Relaxed crystal structures

Eu2(CN2)Cl2 (C2/m), relaxed in PBE:
{"group": "C2/m", "cell": {"a": 9.664, "b": 4.216, "c": 7.262, "beta": 98.12}, "sites": [["Eu", "4i", 0.3175, 0, 0.2285], ["C", "2a", 0, 0, 0], ["N", "4i", 0.1162, 0, 0.9466], ["Cl", "4i", 0.371, 0, 0.6477]]}

Ba3Co(CN)3 (P63/m), relaxed in PBE:
{"group": "P6_3/m", "cell": {"a": 9.107, "c": 5.797}, "sites": [["Ba", "6h", 0.3778, 0.3088, 0.25], ["Co", "2c", "1/3", "2/3", 0.25], ["C", "6h", 0.155, 0.4605, 0.25], ["N", "6h", 0.0304, 0.3147, 0.25]]}

Cs2CrZrN4 (I-4), relaxed in PBE:
{"group": "I-4", "cell": {"a": 6.159, "c": 8.719}, "sites": [["Zr", "2a", 0, 0, 0], ["Cr", "2c", 0, 0.5, 0.25], ["Cs", "2b", 0, 0, 0.5], ["Cs", "2d", 0, 0.5, 0.75], ["N", "8g", 0.0279, 0.2708, 0.135]]}

Ba3NiC2(CN)2 (P21/m), relaxed in PBE:
{"group": "P2_1/m", "cell": {"a": 9.333, "b": 5.873, "c": 9.157, "beta": 120.44}, "sites": [["Ba", "2e", 0.3101, 0.25, 0.3727], ["Ba", "2e", 0.0658, 0.25, 0.6817], ["Ba", "2e", 0.6331, 0.25, 0.9432], ["Ni", "2e", 0.6636, 0.25, 0.3346], ["C", "2e", 0.4614, 0.25, 0.1502], ["C", "2e", 0.6929, 0.25, 0.543], ["C", "2e", 0.848, 0.25, 0.3065], ["N", "2e", 0.3201, 0.25, 0.0257], ["N", "2e", 0.706, 0.25, 0.6837], ["C", "2e", 0.9725, 0.25, 0.2835]]}

Ba3Mn(CN)3 (P63/m), relaxed in PBE:
{"group": "P6_3/m", "cell": {"a": 9.208, "c": 5.767}, "sites": [["Ba", "6h", 0.3727, 0.308, 0.25], ["Mn", "2c", "1/3", "2/3", 0.25], ["C", "6h", 0.1497, 0.4588, 0.25], ["N", "6h", 0.0225, 0.3154, 0.25]]}

Cs2NbVN4 (F-43m), relaxed in PBE:
{"group": "F-43m", "cell": {"a": 8.657}, "sites": [["V", "4a", 0, 0, 0], ["Nb", "4c", 0.25, 0.25, 0.25], ["Cs", "4b", 0.5, 0.5, 0.5], ["Cs", "4d", 0.75, 0.75, 0.75], ["N", "16e", 0.1207, 0.1207, 0.1207]]}
